Relaxed crystal structures

Hg2MoO3(SeO3) (Pbcm), relaxed in r2SCAN:
{"group": "Pbcm", "cell": {"a": 6.549, "b": 13.422, "c": 7.183}, "sites": [["Hg", "4d", 0.0434, 0.0193, 0.25], ["Hg", "4d", 0.4197, 0.0699, 0.25], ["Mo", "4c", 0.769, 0.25, 0], ["Se", "4d", 0.3464, 0.3495, 0.25], ["O", "4d", 0.2786, 0.4743, 0.25], ["O", "4d", 0.2999, 0.7039, 0.25], ["O", "8e", 0.0658, 0.6545, 0.5524], ["O", "8e", 0.4912, 0.6474, 0.5649]]}
